Relaxed surfaces of GdLi3N2 (Ia-3)

Miller indices refer to the conventional cell with roughly a = 10.4 Å. A slab's termination, or an adsorbate's site, needn't be the most stable one. Unless it was free, the lattice is the bulk crystal's, which may come from another functional.

A (111) slab (32 Gd, 96 Li and 64 N atoms), relaxed in r2SCAN:
192
Lattice="14.8631 0 0 7.4316 12.8718 0 0 0 26.5639" pbc="T T F"
Li 2.219 0.76 7.851
Li 8.83 0.757 7.858
Gd 5.522 0.99 7.863
Li 13.095 1.542 7.851
Gd 11.245 4.288 7.863
Li 3.672 4.847 7.858
Li 9.793 7.268 7.858
Gd 5.528 7.594 7.863
Li 6.98 10.57 7.851
Li 14.52 4.162 8.116
Gd 7.432 4.291 8.051
Li 18.862 10.494 8.116
Li 11.208 11.088 8.116
Li 12.804 7.363 8.267
Li 16.948 7.408 8.267
Li 14.837 10.974 8.267
N 7.401 2.095 8.613
N 5.545 5.415 8.613
N 9.348 5.362 8.613
N 14.808 2.174 8.734
N 12.97 5.333 8.689
Li 14.951 6.476 8.743
N 18.623 8.566 8.689
Li 12.996 9.558 8.743
Li 16.643 9.71 8.743
N 20.439 11.737 8.734
N 9.342 11.833 8.734
N 12.997 11.845 8.689
N 3.772 1.914 8.847
N 11.32 2.31 8.847
N 16.816 5.357 8.808
N 11.094 8.502 8.808
N 7.203 8.648 8.847
N 14.863 8.581 8.783
N 16.679 11.885 8.808
Gd 0 0 9.506
Gd 11.171 0.036 9.484
Gd 1.877 3.18 9.484
Gd 9.247 9.657 9.484
Li 9.323 2.686 9.62
Li 5.096 3.455 9.62
Li 7.876 6.731 9.62
Li 3.288 0.047 9.718
Li 7.766 0.058 9.712
Li 13.178 2.824 9.718
Li 3.599 6.117 9.712
Li 10.93 6.696 9.712
Li 5.828 10 9.718
Li 7.014 2.072 10.645
Li 9.562 5.038 10.645
Li 5.719 5.761 10.645
Li 16.395 5.759 10.754
Li 11.653 8.666 10.754
Li 16.541 11.319 10.754
Li 4.144 1.789 10.978
Li 11.242 2.694 10.978
Gd 13.085 5.34 11.012
Li 6.909 8.388 10.978
Gd 14.863 8.581 11.015
Gd 18.56 8.662 11.012
Gd 12.945 11.742 11.012
Li 14.812 2.309 11.52
Li 20.321 11.673 11.52
Li 9.457 11.762 11.52
N 5.569 3.211 11.602
N 9.297 3.218 11.602
N 7.428 6.443 11.602
N 0 0 11.811
N 3.669 0.007 11.788
N 7.349 0.05 11.761
N 13.022 3.174 11.788
N 16.673 3.18 11.789
N 11.145 6.34 11.761
N 3.801 6.482 11.761
N 5.603 9.69 11.788
N 9.281 9.714 11.789
N 18.635 12.849 11.789
N 14.902 6.403 11.853
N 12.957 9.636 11.853
N 16.729 9.704 11.853
Li 12.858 1.096 12.03
Li 1.952 1.188 12.03
Li 7.485 10.587 12.03
Gd 7.432 4.291 12.438
Gd 9.293 1.075 12.479
Gd 3.716 4.286 12.479
Gd 9.286 7.511 12.479
Li 5.869 1.438 12.65
Li 10.683 4.364 12.65
Li 15.352 4.48 12.618
Li 5.742 7.07 12.65
Li 11.067 10.209 12.618
Li 18.171 11.055 12.618
Li 16.615 7.129 12.774
Li 12.73 7.79 12.774
Li 15.245 10.825 12.774
Li 14.482 6.339 13.788
Li 16.995 9.372 13.788
Li 13.112 10.032 13.788
Li 16.425 2.853 13.913
Li 11.556 6.107 13.945
Li 18.659 6.954 13.945
Li 9.121 10.092 13.913
Li 14.374 12.683 13.945
Li 19.043 12.798 13.913
Gd 0 0 14.125
Gd 3.716 0.004 14.084
Gd 13.002 3.216 14.084
Gd 5.577 9.652 14.084
Li 5.479 3.102 14.534
Li 9.437 3.194 14.534
Li 7.378 6.575 14.534
N 12.997 7.459 14.709
N 16.768 7.526 14.709
N 14.824 10.759 14.709
N 5.622 1.11 14.774
N 9.273 1.117 14.775
N 14.946 4.24 14.803
N 3.762 4.283 14.775
N 7.432 4.291 14.752
N 11.091 4.314 14.774
N 5.582 7.448 14.774
N 9.26 7.472 14.775
N 11.062 10.68 14.803
N 18.582 10.823 14.803
N 1.862 1.079 14.961
N 12.997 1.073 14.961
Li 7.483 1.982 15.043
Li 5.406 5.401 15.043
Li 9.406 5.49 15.043
N 7.435 10.719 14.961
Gd 14.863 8.581 15.548
Li 11.054 1.596 15.585
Li 3.287 2.501 15.585
Gd 16.782 5.42 15.551
Gd 11.166 8.5 15.551
Li 7.954 8.775 15.585
Gd 16.641 11.823 15.551
Li 13.186 5.844 15.809
Li 18.073 8.497 15.809
Li 13.331 11.403 15.809
Li 15.281 2.219 15.918
Li 9.144 11.4 15.918
Li 20.164 12.125 15.918
Li 9.117 1.468 16.845
Li 4.144 4.242 16.845
Li 9.034 7.162 16.845
Li 2.335 0.835 16.943
Li 12.973 1.605 16.943
Li 14.53 4.233 16.85
Li 6.987 10.432 16.943
Li 18.796 10.467 16.85
Li 11.264 11.044 16.85
Gd 5.555 1.11 17.079
Gd 7.432 4.291 17.057
Gd 11.124 4.256 17.079
Gd 5.616 7.506 17.079
N 10.975 1.981 17.715
N 3.66 2.377 17.715
N 7.66 8.514 17.715
N 7.487 2.116 17.829
N 5.521 5.33 17.829
N 13.048 5.277 17.755
N 9.287 5.426 17.829
Li 13.083 7.452 17.821
Li 16.731 7.604 17.821
N 14.863 8.581 17.781
N 18.632 8.662 17.755
Li 14.775 10.687 17.821
N 12.909 11.805 17.755
N 14.895 2.195 17.949
N 16.73 5.317 17.874
N 11.103 8.597 17.874
N 9.317 11.747 17.949
N 16.757 11.83 17.874
N 20.378 11.802 17.949
Li 14.889 6.189 18.297
Li 12.778 9.755 18.297
Li 16.922 9.8 18.297
Li 7.776 0.13 18.448
Li 3.656 6.072 18.448
Li 10.862 6.67 18.448
Gd 0 0 18.513
Gd 11.05 0.004 18.7
Li 9.2 2.75 18.712
Gd 1.91 3.3 18.7
Li 5.213 3.529 18.712
Li 13.466 3.534 18.705
Li 7.882 6.593 18.712
Gd 9.335 9.568 18.7
Li 19.933 9.895 18.705
Li 11.19 12.314 18.705

A (110) slab (16 Gd, 48 Li and 32 N atoms), relaxed in r2SCAN with the first 39 atoms held:
96
Lattice="9.1018 0 0 -3.0339 8.5812 0 0 0 29.1588" pbc="T T F"
Gd 6.838 3.235 11.744
N 0.039 3.191 11.762
Li 1.041 7.104 11.798
Li -0.923 5.81 11.87
Li 2.111 2.86 12.024
Li 0.788 4.475 13.108
Li 4.075 2.276 13.181
Li 6.351 6.299 13.5
N 0.039 6.409 13.525
N 0 0 13.573
Gd 2.311 0 13.573
Gd 6.791 0 13.573
N 6.029 2.173 13.62
Li -0.283 2.283 13.645
N 3.034 4.291 13.573
Li 5.28 4.106 14.037
Li 1.993 6.305 13.965
Li 3.957 5.721 15.122
Li 5.027 1.477 15.348
Li 6.99 2.771 15.275
N -0.039 3.163 15.431
Gd -0.77 5.346 15.402
N 6.029 5.391 15.383
N 2.995 7.454 15.431
N 3.073 1.045 15.478
Gd 2.264 3.201 15.46
Li 5.785 7.377 15.513
Li 0.283 1.079 15.586
Li 1.041 7.783 15.74
Li -0.923 8.492 16.824
Li 2.246 6.126 16.897
Li -0.788 2.64 17.216
N -2.995 8.554 17.241
N 6.068 2.145 17.289
N 2.995 4.318 17.336
Gd 5.297 4.324 17.289
N 0 6.436 17.289
Gd 3.804 8.548 17.289
Li 3.821 1.651 17.361
Li 1.142 2.029 7.6
Li 7.175 4.001 7.561
Gd 5.422 7.685 7.834
Gd 5.379 1.166 7.974
Li 1.299 6.956 7.984
N 3.16 1.325 8.131
N -0.188 3.354 8.123
Li 3.071 3.224 8.167
N 6.01 5.619 8.186
N 3.183 7.656 8.239
Li -1.07 5.743 8.451
Li 3.83 5.663 8.481
Li 8.129 1.975 9.321
Li 5.348 4.12 9.384
Gd 2.307 0.053 9.798
Gd 0.846 4.268 9.839
N 3.187 4.32 9.758
N 0.227 6.525 9.758
N 6.028 8.489 9.832
N 5.965 2.055 9.895
Li 2.273 6.984 9.913
Li 6.397 6.254 10.023
Li 3.837 2.417 10.203
Li 3.961 8.534 10.171
Li 5.046 0.789 11.37
Li 0.293 1.243 11.53
N 3.047 1.113 11.698
Gd 3.828 5.364 11.702
N 3.023 7.511 11.709
Li 5.742 7.604 11.693
N 6.115 5.427 11.766
Li -2.331 6.753 17.746
Li 0.944 4.425 17.8
Li 2.698 3.24 18.985
Li -0.97 5.097 18.952
Li 3.389 5.487 19.015
N 3.12 1.171 19.111
Li 5.15 1.771 19.062
Gd 0.829 1.059 19.163
N 0.046 3.278 19.184
Gd 0.732 7.544 19.151
N 6.031 5.342 19.253
N 3.018 7.479 19.276
Li 7.179 2.878 19.435
Li 5.021 7.262 19.768
Li -1.994 6.546 20.444
Li 6.052 0.35 20.556
Li 3.687 2.053 20.808
N 5.887 2.251 20.846
N 3.01 4.305 20.757
N 0.003 6.229 20.864
Li 2.548 6.283 20.946
N -2.795 8.369 20.921
Gd 0.747 4.163 21.083
Gd 5.255 4.332 21.112
Li 8.043 1.074 21.578
Li -1.044 7.896 21.742
